Relaxed crystal structures

Ti3BC2 (Cmcm), relaxed in r2SCAN:
{"group": "Cmcm", "cell": {"a": 3.124, "b": 26.323, "c": 3.042}, "sites": [["Ti", "4c", 0, 0.0469, 0.25], ["Ti", "4c", 0, 0.21, 0.25], ["Ti", "4c", 0, 0.3697, 0.25], ["C", "4c", 0, 0.1259, 0.25], ["C", "4c", 0, 0.2915, 0.25], ["B", "4c", 0, 0.4821, 0.25]]}

WRe2OsC2 (P3m1), relaxed in r2SCAN:
{"group": "P3m1", "cell": {"a": 2.853, "c": 9.901}, "sites": [["Os", "1a", 0, 0, 0], ["C", "1b", "1/3", "2/3", 0.14], ["Re", "1a", 0, 0, 0.28], ["Re", "1b", "1/3", "2/3", 0.4966], ["C", "1a", 0, 0, 0.6339], ["W", "1b", "1/3", "2/3", 0.7808]]}

WRe3C2 (P-3m1), relaxed in r2SCAN:
{"group": "P-3m1", "cell": {"a": 2.851, "c": 19.945}, "sites": [["Re", "2d", "1/3", "2/3", 0.0535], ["C", "2d", "2/3", "1/3", 0.123], ["W", "2d", "1/3", "2/3", 0.1952], ["C", "2d", "2/3", "1/3", 0.2683], ["Re", "2d", "1/3", "2/3", 0.3366], ["Re", "2d", "2/3", "1/3", 0.4455]]}

WTc3C2 (P-6m2), relaxed in r2SCAN:
{"group": "P-6m2", "cell": {"a": 2.848, "c": 9.868}, "sites": [["W", "1a", 0, 0, 0], ["C", "2h", "1/3", "2/3", 0.1472], ["Tc", "2g", 0, 0, 0.2828], ["Tc", "1d", "1/3", "2/3", 0.5]]}

WRe3C2 (P63/mmc), relaxed in r2SCAN:
{"group": "P6_3/mmc", "cell": {"a": 2.855, "c": 19.914}, "sites": [["Re", "2a", 0, 0, 0], ["Re", "4f", "1/3", "2/3", 0.109], ["C", "4e", 0, 0, 0.1773], ["W", "2c", "1/3", "2/3", 0.25]]}

MoRe3C2 (P-6m2), relaxed in r2SCAN:
{"group": "P-6m2", "cell": {"a": 2.851, "c": 19.9}, "sites": [["C", "1c", "1/3", "2/3", 0], ["Re", "2g", 0, 0, 0.0697], ["Re", "2h", "1/3", "2/3", 0.1779], ["Re", "2g", 0, 0, 0.2876], ["C", "2h", "1/3", "2/3", 0.355], ["Mo", "2g", 0, 0, 0.4287], ["C", "1d", "1/3", "2/3", 0.5]]}

MoRe3C2 (P-6m2), relaxed in r2SCAN:
{"group": "P-6m2", "cell": {"a": 2.839, "c": 10.081}, "sites": [["Mo", "1a", 0, 0, 0], ["C", "2h", "1/3", "2/3", 0.1448], ["Re", "2g", 0, 0, 0.2805], ["Re", "1f", "2/3", "1/3", 0.5]]}

Ta3BC2 (Pmmn), relaxed in r2SCAN:
{"group": "Pmmn", "origin": 2, "cell": {"a": 3.192, "b": 3.15, "c": 26.693}, "sites": [["Ta", "2a", 0.25, 0.25, 0.9655], ["B", "2a", 0.25, 0.25, 0.0633], ["B", "2b", 0.25, 0.75, 0.1012], ["Ta", "2b", 0.25, 0.75, 0.8694], ["C", "2b", 0.25, 0.75, 0.7902], ["Ta", "2b", 0.25, 0.75, 0.7097], ["C", "2b", 0.25, 0.75, 0.6251], ["Ta", "2b", 0.25, 0.75, 0.5404], ["Ta", "2b", 0.25, 0.75, 0.2099], ["C", "2b", 0.25, 0.75, 0.2919], ["Ta", "2b", 0.25, 0.75, 0.376], ["C", "2b", 0.25, 0.75, 0.4576]]}

W3BC2 (P-6m2), relaxed in r2SCAN:
{"group": "P-6m2", "cell": {"a": 2.928, "c": 8.67}, "sites": [["W", "1a", 0, 0, 0], ["C", "2h", "1/3", "2/3", 0.1628], ["W", "2g", 0, 0, 0.3283], ["B", "1d", "1/3", "2/3", 0.5]]}

Ta3BC2 (Pmmn), relaxed in r2SCAN:
{"group": "Pmmn", "origin": 2, "cell": {"a": 3.184, "b": 3.137, "c": 26.978}, "sites": [["Ta", "2a", 0.25, 0.25, 0.0392], ["C", "2a", 0.25, 0.25, 0.9598], ["Ta", "2a", 0.25, 0.25, 0.8809], ["B", "2a", 0.25, 0.25, 0.1493], ["B", "2b", 0.25, 0.75, 0.1857], ["Ta", "2b", 0.25, 0.75, 0.7849], ["C", "2b", 0.25, 0.75, 0.7048], ["Ta", "2b", 0.25, 0.75, 0.6249], ["C", "2b", 0.25, 0.75, 0.5421], ["Ta", "2b", 0.25, 0.75, 0.2928], ["C", "2b", 0.25, 0.75, 0.3751], ["Ta", "2b", 0.25, 0.75, 0.4599]]}

Ta3BC2 (I41/amd), relaxed in r2SCAN:
{"group": "I4_1/amd", "origin": 2, "cell": {"a": 3.163, "c": 53.827}, "sites": [["Ta", "8e", 0, 0.25, 0.0241], ["C", "8e", 0, 0.25, 0.0638], ["Ta", "8e", 0, 0.25, 0.1035], ["C", "8e", 0, 0.25, 0.1458], ["Ta", "8e", 0, 0.25, 0.1868], ["B", "8e", 0, 0.25, 0.2408]]}

Ta3BC2 (Pmmm), relaxed in r2SCAN:
{"group": "Pmmm", "cell": {"a": 3.184, "b": 3.139, "c": 26.942}, "sites": [["Ta", "1a", 0, 0, 0], ["C", "1f", 0.5, 0.5, 0], ["C", "2q", 0, 0, 0.0804], ["Ta", "2t", 0.5, 0.5, 0.0843], ["Ta", "2q", 0, 0, 0.1611], ["B", "2t", 0.5, 0.5, 0.1901], ["B", "2s", 0.5, 0, 0.2267], ["Ta", "2r", 0, 0.5, 0.2572], ["C", "2r", 0, 0.5, 0.3356], ["Ta", "2s", 0.5, 0, 0.3373], ["Ta", "2r", 0, 0.5, 0.4161], ["C", "2s", 0.5, 0, 0.4178], ["C", "1g", 0, 0.5, 0.5], ["Ta", "1d", 0.5, 0, 0.5]]}
